Relaxed structures: amorphous Si66Sr24B10 oxide

A learned potential made each cell by melting and quenching, and DFT then relaxed it at 0 K.

A cell of the glass, with its volume free (B4O63Si24Sr9), relaxed in r2SCAN+rVV10:
100
Lattice="11.2929 0 0 0 11.2929 0 0 0 11.2929" pbc="T T T"
O 2.558 1.037 0.134
O 5.011 2.002 0.133
O 2.168 5.663 0.169
O 7.4 9.08 0.234
Sr 7.115 4.157 0.44
Si 1.514 11.157 0.499
O 9.653 7.664 0.582
Si 3.639 1.898 1.025
O 3 3.418 1.07
O 7.123 6.668 1.146
O 1.631 7.705 1.139
Si 8.167 7.901 1.107
B 1.604 6.349 1.198
O 0.25 0.439 1.337
O 2.387 10.136 1.41
O 4.269 8.131 1.503
Si 2.791 8.612 1.807
O 1.203 5.721 2.385
O 3.807 1.486 2.523
O 5.461 4.608 2.567
O 9.51 1.272 2.731
O 8.262 8.418 2.7
Si 10.784 0.277 2.755
O 7.62 3.126 2.859
O 10.279 10.083 2.988
O 10.688 7.546 3.071
Sr 5.882 7.095 3.304
O 2.594 8.652 3.445
Si 0.271 6.346 3.593
Si 9.649 8.701 3.556
Si 8.548 2.097 3.721
Sr 3.361 3.796 3.659
Si 6.488 4.069 3.678
O 0.613 3.007 3.807
O 0.566 0.612 3.946
Sr 3.231 11.086 4.092
O 10.619 5.213 4.242
B 1.215 1.819 4.281
O 7.127 5.287 4.485
O 5.694 2.946 4.616
O 3.853 6.546 4.557
O 7.654 1.15 4.673
O 9.409 2.984 4.744
Si 2.694 7.591 4.701
Si 10.826 3.708 4.801
O 1.225 6.863 4.824
O 5.27 0.198 4.907
O 2.361 1.859 4.902
O 9.507 8.667 5.144
Si 6.113 1.457 5.243
O 2.635 8.703 5.929
O 0.06 3.539 6.305
Sr 8.302 6.377 6.274
O 6.649 8.725 6.351
O 6.191 1.717 6.86
Sr 8.506 10.399 6.906
Sr 11.292 8.131 7.026
O 3.395 11.013 6.959
O 10.571 5.883 7.14
Si 3.18 9.423 7.284
O 3.118 2.526 7.449
Si 0.115 4.604 7.544
O 8.652 1.906 7.714
O 1.742 4.878 7.687
Si 6 8.249 7.697
O 6.973 4.123 7.792
O 4.362 4.769 7.785
O 8.954 8.152 7.809
Si 7.195 2.473 7.903
O 6.19 6.62 7.871
O 4.382 8.549 7.86
Si 3.143 1.009 7.983
O 10.89 10.508 8.017
Si 3.008 3.988 8.166
Si 5.82 5.114 8.433
O 1.954 9.343 8.358
O 1.671 0.713 8.592
Si 0.94 10.561 8.843
O 10.882 3.881 8.904
B 9.315 7.631 8.981
O 4.282 0.85 9.105
O 6.466 8.916 9.135
O 6.608 2.12 9.425
O 8.408 10.705 9.479
Sr 9.891 1.272 9.577
O 10.574 7.779 9.58
O 2.871 3.754 9.767
O 8.633 6.776 9.843
O 5.742 5.128 10.018
Si 5.492 1.168 10.113
Si 7.207 9.976 10.174
Si 10.56 4.178 10.511
O 0.837 10.516 10.472
O 6.05 11.043 10.628
B 9.934 6.941 10.663
Sr 5.403 7.34 10.848
O 9.267 3.328 10.885
O 10.62 5.717 10.942
O 0.616 3.501 11.205
Si 2.124 4.063 11.163

A cell of the glass, with its volume free (B4O65Si25Sr9), relaxed in r2SCAN+rVV10:
103
Lattice="11.4536 0 0 0 11.4536 0 0 0 11.4536" pbc="T T T"
Si 11.061 0.56 0.058
O 4.759 1.87 0.119
O 3.785 6.351 0.072
O 1.404 5.161 0.251
O 6.443 10.196 0.35
O 0.589 1.676 0.73
O 2.592 10.099 0.835
O 7.276 7.585 0.955
O 10.052 0.022 1.194
O 11.401 8.29 1.263
O 4.779 8.496 1.283
Si 6.383 8.85 1.319
O 10.809 4.112 1.372
Si 4.419 2.509 1.539
O 8.483 4.653 1.454
Si 3.939 7.154 1.459
O 2.793 2.767 1.608
B 9.433 3.745 1.596
O 5.2 3.914 1.714
O 9.207 2.424 1.926
Sr 9.4 6.894 1.933
Si 1.526 1.847 2.015
O 2.411 7.312 2.01
Si 9.412 0.91 2.406
Si 0.997 8.075 2.416
Si 2.523 10.424 2.415
O 1.907 0.439 2.626
O 4.728 6.289 2.577
O 4.836 1.522 2.736
O 8.037 0.232 2.828
Sr 1.708 4.928 2.825
O 6.789 9.359 2.812
Si 5.008 4.781 3.118
O 3.97 10.505 3.121
O 1.527 9.405 3.173
O 0.868 2.633 3.291
O 0.29 6.985 3.42
O 10.43 0.869 3.687
Si 4.621 0.371 3.836
Si 7.372 10.549 3.764
O 3.737 4.242 3.909
O 6.358 4.759 3.996
Si 11.253 2.053 4.41
O 6.033 11.284 4.408
O 10.289 3.279 4.742
O 9.997 5.89 4.863
Si 0.14 6.474 5.033
O 8.182 9.921 4.957
O 3.698 0.91 5.062
O 1.144 5.234 5.179
Si 6.526 4.356 5.573
Si 9.66 4.481 5.602
O 0.609 1.592 5.705
O 8.116 4.075 5.772
Sr 5.577 9.128 5.945
Sr 3.052 3.345 5.986
O 0.205 7.739 5.968
O 5.666 3.114 6.076
O 3.24 9.929 6.145
O 6.231 5.692 6.453
Si 3.602 11.432 6.502
Sr 9.755 9.133 6.632
O 4.169 7.236 6.807
O 10.228 4.598 7.12
O 5.057 0.057 7.159
Si 0.747 0.775 7.161
O 2.392 0.794 7.285
O 11.424 10.863 7.25
Si 5.059 6.13 7.495
Sr 2.11 8.247 7.464
O 7.331 8.573 7.477
Sr 6.573 1.728 7.795
O 4.228 4.738 7.91
B 9.445 4.396 8.221
O 0.267 1.925 8.254
O 10.134 7.465 8.487
O 9.284 3.066 8.656
O 5.799 6.739 8.84
O 8.848 5.394 8.914
Si 6.836 8.036 8.88
O 4.303 2.171 8.989
B 9.132 6.792 9.003
Si 4.569 3.804 9.247
Si 10.669 2.476 9.333
O 1.954 6.47 9.483
O 6.115 3.845 9.567
O 8.1 7.43 9.738
O 6.053 9.192 9.704
O 2.21 9.306 9.719
O 5.6 0.046 9.972
Si 4.363 1.079 10.221
O 11.277 3.723 10.166
O 10.212 1.288 10.34
O 3.392 4.219 10.275
Sr 0.162 8.017 10.33
O 2.934 0.38 10.382
B 6.035 10.283 10.507
Si 2.608 5.611 10.626
Si 2.122 10.474 10.756
O 0.503 10.831 10.893
Sr 7.093 5.439 11.058
O 10.365 6.085 11.161
Si 11.27 4.805 11.39

A cell of the glass, with its volume free (B4O65Si25Sr9), relaxed in r2SCAN+rVV10:
103
Lattice="11.2064 0 0 0 11.2064 0 0 0 11.2064" pbc="T T T"
O 6.355 1.019 0.184
O 1.949 10.404 0.177
O 1.075 4.537 0.336
Si 5.261 8.038 0.289
O 5.967 5.023 0.369
O 4.463 9.458 0.447
O 9.434 4.31 0.466
O 9.64 8.834 0.619
Si 9.561 7.237 0.672
O 2.469 6.694 0.811
Si 1.111 5.816 1.25
O 11.087 6.833 1.154
Si 3.185 10.121 1.236
O 8.231 2.223 1.372
Sr 1.621 2.579 1.404
O 5.21 7.051 1.569
O 3.623 0.416 1.749
Si 6.811 1.576 1.684
Si 9.377 3.331 1.742
B 5.585 5.59 1.719
O 8.642 6.826 1.955
O 10.642 2.493 2.226
O 4.388 4.813 2.221
O 5.846 2.619 2.383
O 2.624 9.208 2.38
Sr 0.085 9.74 2.365
O 7.016 0.22 2.546
O 6.573 5.448 2.698
O 1.456 5.468 2.812
O 8.901 4.304 2.976
Si 8.11 5.733 2.993
Si 4.747 3.522 3.175
Si 3.169 0.852 3.289
O 3.465 2.491 3.253
Sr 3.49 7.214 3.321
O 1.583 0.715 3.408
O 9.229 10.734 3.947
Si 7.743 0.058 4.016
O 4.177 0.079 4.284
Si 1.025 5.191 4.381
O 0.627 8.918 4.397
O 8.258 6.353 4.5
Sr 10.848 1.732 4.579
O 5.147 3.966 4.629
O 10.842 6.009 4.596
O 7.79 1.548 4.757
O 0.978 3.674 4.759
O 6.646 10.41 4.934
O 2.165 6.219 5.083
O 4.664 8.777 5.218
Si 5.018 10.399 5.349
Si 9.572 6.484 5.427
O 5.174 6.216 5.481
Si 0.048 8.849 5.835
O 9.771 8.044 5.908
Si 5.396 4.589 6.153
Si 7.404 2.079 6.251
Si 4.935 7.545 6.328
O 6 2.768 6.476
O 8.633 3.098 6.646
Si 2.044 6.778 6.622
O 10.919 10.293 6.574
O 9.394 5.626 6.786
O 1.027 8.022 6.84
O 4.742 10.961 6.81
O 6.852 5.078 6.92
Sr 8.042 9.516 6.977
O 3.474 7.413 7.114
O 7.514 0.774 7.249
O 1.317 5.48 7.233
O 4.249 4.474 7.256
Si 8.323 4.547 7.321
O 6.021 8.005 7.424
Sr 3.908 2.187 7.697
O 11.148 1.292 7.967
Si 10.895 10.852 8.122
B 6.778 0.502 8.399
O 1.389 3.429 8.787
Si 1.12 5.065 8.769
Sr 4.421 9.564 8.761
O 9.528 10.428 8.799
O 1.024 10.354 8.936
O 6.695 10.477 8.879
O 6.177 1.591 9.046
O 8.338 4.591 8.958
Si 0.215 2.346 9.205
O 10.865 5.403 9.283
Sr 6.727 6.398 9.319
O 3.284 0.457 9.434
O 2.139 6.145 9.431
O 10.109 3.059 9.708
Si 1.856 0.063 9.999
Si 9.61 4.729 10.092
O 4.365 7.249 10.293
O 0.922 1.388 10.376
B 5.925 1.829 10.37
O 9.041 6.411 10.55
O 5.203 2.938 10.622
Si 3.157 6.18 10.644
O 3.773 4.686 10.704
O 6.653 8.316 10.81
Sr 8.135 10.271 10.841
B 5.005 4.22 11.023

A cell of the glass, with its volume free (B4O65Si25Sr9), relaxed in r2SCAN+rVV10:
103
Lattice="11.4524 0 0 0 11.4524 0 0 0 11.4524" pbc="T T T"
O 3.964 0.898 0.049
Si 9.772 8.218 0.137
O 8.205 7.902 0.213
O 0.371 1.518 0.275
O 8.124 4.808 0.447
O 2.466 4.063 0.513
B 2.045 8.668 0.836
O 2.118 9.984 1.276
Sr 0.743 5.713 1.408
O 1.945 7.639 1.635
O 10.42 8.381 1.653
Si 0.343 1.604 1.843
Sr 3.923 2.558 1.805
O 5.369 4.432 1.918
Si 8.431 5.241 2.029
O 9.738 6.199 2.125
O 5.003 7.1 2.226
O 0.575 0.144 2.535
O 10.349 2.049 2.477
O 1.462 2.62 2.537
O 7.218 6.109 2.597
B 9.73 7.577 2.575
Si 5.589 5.712 2.806
Si 1.917 10.694 2.772
O 8.678 3.94 2.938
Sr 6.855 8.763 2.887
O 3.181 0.282 2.964
O 4.682 9.88 3.144
O 2.27 5.162 3.242
B 4.45 11.179 3.252
Si 10.025 3.256 3.5
O 11.271 4.32 3.455
O 5.386 0.724 3.647
Si 1.421 3.889 3.605
O 9.133 8.07 3.621
Sr 3.078 7.726 3.756
O 7.759 10.891 3.766
O 1.622 9.74 3.998
Sr 10.214 10.397 4.033
O 5.371 5.61 4.452
Si 6.619 0.161 4.606
O 9.886 2.798 5.021
O 1.771 3.23 5.015
O 5.847 7.929 5.469
O 11.371 0.631 5.617
O 7.246 1.281 5.634
O 5.768 10.597 5.601
Si 5.5 6.365 5.883
O 2.052 7.715 6.014
Si 10.696 1.937 6.163
O 10.551 9.419 6.205
Si 6.294 9.275 6.331
O 7.889 9.397 6.319
Si 1.731 3.567 6.584
Sr 1.354 10.1 6.589
O 4.128 6.253 6.705
O 1.754 5.149 6.927
O 6.652 5.824 6.885
Si 7.81 1.804 7.039
Si 2.541 6.594 7.005
Si 9.29 8.964 7.015
O 0.271 2.927 7.052
O 9.138 7.337 7.072
O 9.443 1.727 7.233
O 3.026 2.816 7.19
O 7.272 3.321 7.231
O 9.204 5.04 7.389
B 9.784 6.28 7.553
Si 7.617 4.813 7.66
O 5.651 9.128 7.782
O 10.922 6.399 8.322
O 7.299 1.01 8.359
O 9.196 9.537 8.538
O 3.138 10.076 8.466
O 2.423 7.143 8.557
Si 3.255 2.541 8.787
Si 4.602 9.651 8.898
O 11.347 11.136 9.013
O 4.631 1.721 9.06
O 1.952 1.854 9.348
O 7.496 5.03 9.335
O 3.452 4.056 9.414
Sr 11.089 2.133 9.509
Si 10.01 10.477 9.57
Si 11.1 5.882 9.827
O 5.334 10.731 9.843
Si 7.807 1.234 9.885
O 4.529 8.276 9.866
Si 3.055 7.579 9.962
O 8.503 2.712 10.13
O 10.086 4.617 10.12
O 9.03 0.23 10.151
O 1.098 5.279 10.157
Si 5.046 0.798 10.359
Si 8.514 4.297 10.408
Sr 1.895 11.209 10.514
Si 2.649 4.785 10.599
O 3.454 6.223 10.784
O 6.547 1.242 10.877
O 10.703 6.991 10.924
O 2.095 8.543 10.864
O 10.303 9.563 10.877
Sr 6.022 6.67 11.342

A cell of the glass, with its volume free (B4O65Si25Sr9), relaxed in r2SCAN+rVV10:
103
Lattice="11.4542 0 0 0 11.4542 0 0 0 11.4542" pbc="T T T"
O 8.029 3.957 -0.001
O 11.191 4.415 0.001
Si 0.236 0.314 0.303
O 11.057 1.803 0.257
O 10.474 8.046 0.427
Si 8.131 5.445 0.56
O 10.451 10.697 0.551
O 5.528 11.281 0.827
O 6.692 6.018 1.016
Si 11.234 3.237 1.062
O 2.41 7.701 1.082
Si 10.448 9.303 1.48
O 1.23 0.186 1.574
O 7.744 0.578 1.875
O 1.155 3.175 1.943
O 9.031 5.422 1.947
Si 6.171 0.722 2.031
O 5.566 2.239 1.972
O 10.054 3.274 2.215
O 0.439 9.227 2.23
O 4.455 6.503 2.263
O 1.971 5.588 2.433
Si 2.895 6.983 2.374
Si 5.953 6.05 2.458
O 9.274 9.18 2.536
B 9.372 4.304 2.738
Si 1.067 10.599 2.795
O 3.539 3.563 2.963
Si 2.021 4.068 2.979
O 5.998 4.578 3.133
Si 5.098 3.232 3.163
O 6.816 7.077 3.408
O 5.752 0.176 3.544
O 2.455 10.488 3.578
Sr 9.407 7.108 3.823
O 11.341 11.107 3.838
O 2.816 7.654 3.861
O 9.09 4.486 4.067
Sr 8.378 11.155 4.07
O 1.417 4.038 4.486
O 5.294 2.521 4.604
O 8.897 1.914 4.82
Si 5.297 0.925 4.946
Si 6.509 7.75 4.886
O 6.84 9.281 5.015
Si 2.855 10.642 5.144
O 0.725 1.654 5.218
Si 0.179 0.17 5.349
O 3.752 0.499 5.32
Si 9.17 3.356 5.333
Si 3.484 7.733 5.334
O 5.048 7.199 5.35
Si 0.744 3.193 5.688
O 3.631 9.346 5.685
O 7.66 6.95 5.798
O 10.711 6.92 5.861
O 10.676 3.691 5.954
O 1.415 10.714 5.96
O 6.237 0.586 6.179
O 10.28 11.366 6.185
O 8.191 3.876 6.538
O 2.656 6.997 6.457
B 11.113 6.188 6.817
B 8.303 7.218 6.991
O 1.48 3.308 7.097
O 8.551 8.514 7.382
Sr 6.299 9.97 7.437
Si 10.061 0.037 7.826
O 4.043 3.258 7.758
O 8.616 6.195 7.806
Sr 1.134 8.371 7.789
Si 7.891 4.732 7.897
O 0.181 5.75 7.869
Sr 4.181 5.807 8.018
Sr 6.043 2.123 8.105
O 6.354 4.737 8.225
Si 2.589 2.972 8.296
O 10.817 10.063 8.299
O 8.616 10.81 8.296
O 4.847 8.338 8.391
O 10.435 1.395 8.468
O 2.287 1.348 8.556
Si 9.39 9.233 8.638
O 2.76 10.118 8.871
Sr 11.146 3.572 9.065
O 8.709 4.059 9.164
O 10.361 7.846 9.197
Si 3.721 8.773 9.443
O 2.145 3.947 9.503
O 2.658 7.554 9.527
Si 2.394 0.115 9.587
O 5.914 11.259 9.626
O 7.551 2.158 10.006
B 8.059 3.352 10.209
O 8.614 9.085 10.158
O 0.982 11.403 10.387
Si 9.537 7.77 10.594
O 3.554 0.457 10.663
O 4.367 9.411 10.804
Si 4.88 10.965 10.826
O 8.702 6.45 10.897
Sr 8.082 0.073 10.951
Sr 1.599 6.011 11.08

A cell of the glass, with its volume free (B2O62Si25Sr9), relaxed in r2SCAN+rVV10:
98
Lattice="11.0735 0 0 0 11.0735 0 0 0 11.0735" pbc="T T T"
O 3.921 2.632 0.106
Si 9.386 5.498 0.242
Si 7.944 8.091 0.59
Sr 1.529 1.907 0.667
Sr 0.897 7.506 0.714
O 9.162 6.986 0.908
O 9.403 4.306 1.339
O 4.625 4.865 1.32
O 10.963 9.962 1.298
Si 3.426 9.309 1.379
O 4.965 8.682 1.521
O 3.579 10.985 1.472
Si 4.26 3.339 1.623
B 6.107 9.34 1.93
O 7.306 8.655 1.994
O 5.297 2.108 2.096
O 1.043 5.658 2.235
O 6.101 10.695 2.162
Si 4.813 0.596 2.364
O 2.881 3.037 2.365
O 11.069 0.785 2.648
O 2.559 8.622 2.566
B 10.924 10.461 2.631
Si 9.001 4.109 2.925
O 7.454 4.504 3.037
Sr 3.398 6.099 3.141
O 9.187 2.545 3.404
O 0.604 3.123 3.452
Si 0.608 4.834 3.547
O 10.837 9.674 3.678
Si 10.645 1.914 3.785
O 10.034 5.038 3.788
O 6.162 6.617 3.799
O 4.204 0.47 3.898
O 4.879 4.288 3.996
Si 6.303 4.986 4.068
O 5.266 9.137 4.241
Sr 2.96 2.915 4.738
O 1.733 5.071 4.664
Si 5.819 7.754 4.926
Sr 1.807 9.123 4.916
Si 4.901 10.549 5.035
O 6.352 0.2 5.221
O 10.893 1.285 5.237
Sr 9.206 8.719 5.323
O 4.434 7.118 5.528
O 6.96 4.766 5.567
O 0.065 7.466 5.896
O 6.978 8.05 5.949
O 8.909 0.157 5.997
O 3.835 10.301 6.192
Si 7.412 0.66 6.342
O 7.509 2.279 6.446
O 5.104 3.233 6.709
Si 6.691 3.643 6.677
Si 10.362 0.776 6.81
O 2.39 7.55 6.895
O 3.481 5.24 6.973
Si 3.83 6.817 7.005
O 0.128 10.397 7.091
Si 0.838 7.055 7.214
O 0.244 1.993 7.471
O 2.677 2.81 7.455
Si 3.9 3.852 7.606
O 6.769 11.062 7.671
O 9.171 8.856 7.873
O 0.689 5.611 7.95
O 7.115 4.281 8.106
O 4.67 7.326 8.242
O 9.408 0.746 8.271
Si 10.604 9.36 8.275
O 0.604 8.141 8.427
Sr 6.883 8.422 8.385
Si 1.46 2.276 8.472
Sr 3.006 9.922 8.781
O 5.132 1.608 9.042
Si 6.113 0.3 9.137
O 4.361 4.118 9.124
O 1.939 1.068 9.393
O 1.13 3.54 9.515
Si 0.996 5.188 9.516
O 8.87 2.927 9.613
Si 7.64 3.966 9.601
O 5.322 10.082 9.553
Si 8.877 1.317 9.66
O 10.933 9.937 9.781
O 7.399 0.756 10.024
Si 4.967 2.89 10.007
O 8.193 5.312 10.248
O 2.186 5.998 10.173
O 6.415 3.408 10.502
O 10.764 5.554 10.476
Sr 4.55 6.611 10.616
O 6.852 7.575 10.658
O 9.799 0.844 10.945
O 2.87 8.828 11.028
O 8.737 9.403 11.056
Si 10.056 10.312 11.068
